Relaxed structures: P63/mmc Mg(10-11) on P-62m Pt2Ge(10-11)

5 cells of Mg(10-11) on 2 of Pt2Ge(10-11), with [01-1-1] along [11-2-3]; the film is strained by +2.1% and −3.4% in the plane and +0.5% along its normal. The learned potential PET-MAD placed the film on the substrate, for up to three pairs of terminations. DFT then relaxed up to 6 Å on each side of the interface, with the rest of the substrate held and the rest of the film rigid, and the same atoms of each slab alone.

The interface (Ge24Mg50Pt48), relaxed in r2SCAN+rVV10:
122
Lattice="-3.3558 6.8097 0 -10.0672 -6.8097 0 0 0 35.84" pbc="T T F"
Pt -9.182 -1.246 6.61
Pt -2.471 -1.246 6.61
Ge -10.149 -3.518 6.96
Ge -6.793 3.292 6.96
Pt -7.638 -3.565 7.054
Ge -6.819 -1.255 7.079
Pt -4.283 3.245 7.054
Ge -3.464 5.555 7.079
Ge -10.198 0.863 7.265
Ge -3.487 0.863 7.265
Pt -9.32 -5.802 7.638
Pt -5.965 1.007 7.638
Pt -11.392 -1.606 8.113
Pt -4.68 -1.606 8.113
Pt -8.658 2.472 8.435
Pt -1.947 2.472 8.435
Pt -8.171 -0.264 8.977
Pt -1.46 -0.264 8.977
Pt -9.087 -3.081 9.36
Pt -5.732 3.729 9.36
Pt -10.911 1.166 9.851
Pt -4.199 1.166 9.851
Ge -10.063 -5.474 10.16
Ge -6.708 1.336 10.16
Ge -6.763 -3.41 10.365
Ge -3.408 3.4 10.365
Ge -10.097 -1.16 10.476
Ge -3.386 -1.16 10.476
Pt -12.629 -1.093 10.548
Pt -5.917 -1.093 10.548
Pt -11.166 -3.554 11.211
Pt -7.81 3.256 11.211
Pt -8.795 0.617 11.653
Pt -2.084 0.617 11.653
Pt -8.173 -2.188 12.019
Pt -4.818 4.622 12.019
Pt -8.795 -4.993 12.385
Pt -5.439 1.816 12.385
Pt -4.226 -0.786 12.942
Pt -10.954 -0.692 13.031
Ge -6.709 -0.468 12.962
Ge -3.333 6.318 13.016
Ge -10.095 -3.053 13.526
Ge -3.312 1.382 13.623
Ge -10.037 1.538 13.599
Ge -6.722 3.678 13.553
Pt -2.542 3.828 13.677
Pt -5.861 -2.953 13.851
Pt -0.97 1.415 14.217
Pt -7.701 1.429 14.255
Pt -1.997 -1.343 14.643
Pt -8.73 -1.224 14.734
Pt -8.34 -4.127 15.03
Pt -4.82 2.62 15.024
Pt -5.692 -0.359 15.325
Pt -12.332 -0.034 15.52
Pt -11.038 -2.521 16.075
Ge -3.435 4.501 16.108
Ge -6.965 -2.418 16.162
Ge -3.605 -1.059 16.455
Ge -10.063 -0.205 16.507
Ge -6.674 1.703 16.492
Ge -10.349 -4.988 16.611
Pt -4.859 -3.184 17.1
Pt -2.742 2.218 17.064
Pt -1.284 -0.368 17.234
Pt -7.648 -0.372 17.532
Pt -5.409 3.648 17.578
Pt -8.912 -3.316 17.699
Pt -4.778 0.618 17.911
Pt -10.054 1.542 18.256
Pt -11.826 -0.701 18.373
Mg -11.391 -3.173 18.816
Mg -6.784 -2.805 19.08
Mg -7.694 2.053 19.123
Mg -3.73 -1.756 19.155
Mg -9.365 -1.023 19.316
Mg -2.373 0.881 19.302
Mg -9.17 -5.295 19.4
Mg -3.942 5.208 19.426
Mg -4.791 2.474 19.797
Mg -6.225 -0.202 19.92
Mg -11.599 -0.969 21.244
Mg -9.959 1.609 21.225
Mg -2.594 3.063 21.742
Mg -5.34 -2.468 21.778
Mg -3.921 0.274 21.82
Mg -9.516 -3.528 21.888
Mg -0.793 0.513 22.005
Mg -5.47 4.561 22.035
Mg -8.194 -0.897 22.135
Mg -6.843 1.824 22.108
Mg -7.197 -3.116 24.114
Mg -5.854 -0.392 24.114
Mg -11.895 0.97 24.114
Mg -4.512 2.332 24.114
Mg -3.17 5.055 24.114
Mg -10.056 -1.662 24.486
Mg -2.673 -0.3 24.486
Mg -8.713 1.062 24.486
Mg -1.331 2.424 24.486
Mg -7.371 3.786 24.486
Mg -9.081 -3.872 26.542
Mg -7.739 -1.148 26.542
Mg -0.356 0.214 26.542
Mg -6.397 1.576 26.542
Mg -5.054 4.3 26.542
Mg -5.887 -3.779 26.918
Mg -11.928 -2.417 26.918
Mg -4.545 -1.055 26.918
Mg -10.585 0.307 26.918
Mg -3.203 1.669 26.918
Mg -10.961 -4.633 29.012
Mg -9.619 -1.909 29.012
Mg -2.236 -0.547 29.012
Mg -8.277 0.814 29.012
Mg -6.934 3.538 29.012
Mg -7.792 -4.503 29.314
Mg -6.449 -1.78 29.314
Mg -12.49 -0.418 29.314
Mg -5.107 0.944 29.314
Mg -3.765 3.668 29.314

The strained slab of P63/mmc Mg(10-11) alone (Mg50), relaxed in r2SCAN+rVV10:
50
Lattice="-3.3558 6.8097 0 -10.0672 -6.8097 0 0 0 23.04" pbc="T T F"
Mg -10.777 -2.982 6.407
Mg -3.394 -1.62 6.407
Mg -9.435 -0.258 6.407
Mg -2.052 1.104 6.407
Mg -8.092 2.466 6.407
Mg -8.956 -5.584 6.704
Mg -7.614 -2.86 6.704
Mg -6.271 -0.137 6.704
Mg -4.929 2.587 6.704
Mg -3.587 5.311 6.704
Mg -5.303 -2.346 8.826
Mg -11.344 -0.984 8.826
Mg -3.961 0.378 8.826
Mg -10.001 1.74 8.826
Mg -2.619 3.102 8.826
Mg -9.489 -3.62 9.202
Mg -8.146 -0.896 9.202
Mg -0.764 0.466 9.202
Mg -6.804 1.828 9.202
Mg -5.462 4.552 9.202
Mg -7.17 -3.106 11.334
Mg -5.828 -0.382 11.334
Mg -11.868 0.98 11.334
Mg -4.485 2.342 11.334
Mg -3.143 5.066 11.334
Mg -10.029 -1.652 11.706
Mg -2.646 -0.29 11.706
Mg -8.687 1.072 11.706
Mg -1.304 2.434 11.706
Mg -7.344 3.796 11.706
Mg -9.054 -3.862 13.762
Mg -7.712 -1.138 13.762
Mg -0.329 0.224 13.762
Mg -6.37 1.586 13.762
Mg -5.027 4.31 13.762
Mg -5.861 -3.768 14.138
Mg -11.901 -2.406 14.138
Mg -4.518 -1.044 14.138
Mg -10.559 0.318 14.138
Mg -3.176 1.68 14.138
Mg -10.934 -4.623 16.232
Mg -9.592 -1.899 16.232
Mg -2.209 -0.537 16.232
Mg -8.25 0.825 16.232
Mg -6.907 3.549 16.232
Mg -7.765 -4.493 16.534
Mg -6.423 -1.769 16.534
Mg -12.463 -0.407 16.534
Mg -5.08 0.955 16.534
Mg -3.738 3.679 16.534

The interface (Ge24Mg50Pt48), relaxed in r2SCAN+rVV10:
122
Lattice="-3.3558 6.8097 0 -10.0672 -6.8097 0 0 0 35.84" pbc="T T F"
Ge -10.539 -1.544 6.676
Ge -3.828 -1.544 6.676
Pt -8.725 -3.25 6.875
Pt -8.431 -0.364 6.873
Pt -1.72 -0.364 6.873
Pt -5.369 3.559 6.875
Ge -10.072 -5.477 7.159
Ge -6.716 1.332 7.159
Pt -6.129 -1.549 7.357
Pt -11.068 0.774 7.425
Pt -4.356 0.774 7.425
Pt -2.773 5.261 7.357
Ge -6.771 -3.821 8.267
Pt -11.024 -3.408 8.313
Ge -3.415 2.989 8.267
Pt -7.668 3.402 8.313
Pt -8.927 0.957 9.161
Pt -2.216 0.957 9.161
Pt -8.246 -1.94 9.275
Pt -4.891 4.87 9.275
Pt -9.169 -5.117 9.529
Pt -5.814 1.692 9.529
Pt -11.003 -0.792 9.886
Pt -4.291 -0.792 9.886
Ge -6.657 -0.562 10.461
Ge -3.302 6.248 10.461
Pt -5.965 -3.148 10.644
Pt -2.609 3.661 10.644
Ge -10.08 -3.054 10.712
Ge -6.724 3.756 10.712
Ge -10.106 0.996 11.376
Ge -3.395 0.996 11.376
Pt -7.654 1.464 11.559
Pt -0.942 1.464 11.559
Pt -8.795 -1.232 11.931
Pt -2.084 -1.232 11.931
Pt -8.173 -4.037 12.297
Pt -4.818 2.773 12.297
Pt -5.432 -0.055 12.635
Pt -12.134 -0.017 12.67
Ge -3.203 4.362 13.148
Pt -4.272 -2.705 13.187
Ge -6.683 -2.316 13.172
Pt -10.854 -2.666 13.293
Ge -6.718 1.82 13.938
Ge -9.961 -4.983 13.984
Pt -2.396 1.874 13.966
Ge -3.262 -0.673 14.08
Ge -10.082 -0.481 14.06
Pt -9.231 1.925 14.067
Pt -4.208 6.217 14.449
Pt -7.713 -0.484 14.571
Pt -8.447 -3.232 15.026
Pt -5.447 3.674 15.045
Pt -4.78 0.818 15.222
Pt -11.539 0.801 15.596
Pt -5.652 -2.021 15.746
Pt -12.137 -1.942 15.807
Ge -3.273 2.666 16.18
Ge -6.594 -4.258 16.425
Ge -9.826 -2.033 16.64
Ge -3.425 -1.965 16.807
Ge -0.219 0.008 16.791
Ge -6.59 -0.036 16.851
Pt -9.011 0.197 17.227
Pt -11.056 -4.191 17.321
Pt -2.663 0.345 17.26
Pt -7.809 2.768 17.629
Pt -4.352 4.527 17.584
Pt -5.206 1.779 17.808
Pt -8.349 -3.421 18.067
Mg -11.933 -1.719 18.617
Pt -8.941 -5.992 18.659
Mg -6.088 -2.305 18.708
Mg -3.06 2.498 19.131
Mg -4.24 -0.144 19.34
Mg -9.894 1.635 19.267
Mg -8.921 -1.312 19.504
Mg -1.177 -0.24 19.48
Mg -7.077 0.966 19.488
Mg -6.021 3.786 19.499
Mg -10.214 -4.087 19.831
Mg -12.166 0.307 21.302
Mg -7.728 -3.607 21.527
Mg -6.248 -1.019 21.646
Mg -3.569 4.406 21.619
Mg -4.974 1.736 21.699
Mg -7.921 3.151 21.859
Mg -3.064 -1.011 22.002
Mg -9.08 0.424 22.038
Mg -1.863 1.744 22.022
Mg -10.565 -2.244 22.058
Mg -9.516 -4.515 24.076
Mg -8.174 -1.792 24.076
Mg -0.791 -0.43 24.076
Mg -6.832 0.932 24.076
Mg -5.489 3.656 24.076
Mg -4.992 -1.699 24.448
Mg -11.033 -0.337 24.448
Mg -3.65 1.025 24.448
Mg -9.691 2.387 24.448
Mg -2.308 3.749 24.448
Mg -10.058 -2.547 26.504
Mg -2.676 -1.185 26.504
Mg -8.716 0.177 26.504
Mg -1.333 1.539 26.504
Mg -7.374 2.9 26.504
Mg -8.207 -5.178 26.88
Mg -6.864 -2.454 26.88
Mg -5.522 0.27 26.88
Mg -4.18 2.994 26.88
Mg -2.838 5.718 26.88
Mg -4.556 -1.947 28.974
Mg -10.596 -0.585 28.974
Mg -3.213 0.777 28.974
Mg -9.254 2.139 28.974
Mg -1.871 3.501 28.974
Mg -10.111 -5.902 29.276
Mg -8.769 -3.179 29.276
Mg -7.426 -0.455 29.276
Mg -6.084 2.269 29.276
Mg -4.742 4.993 29.276
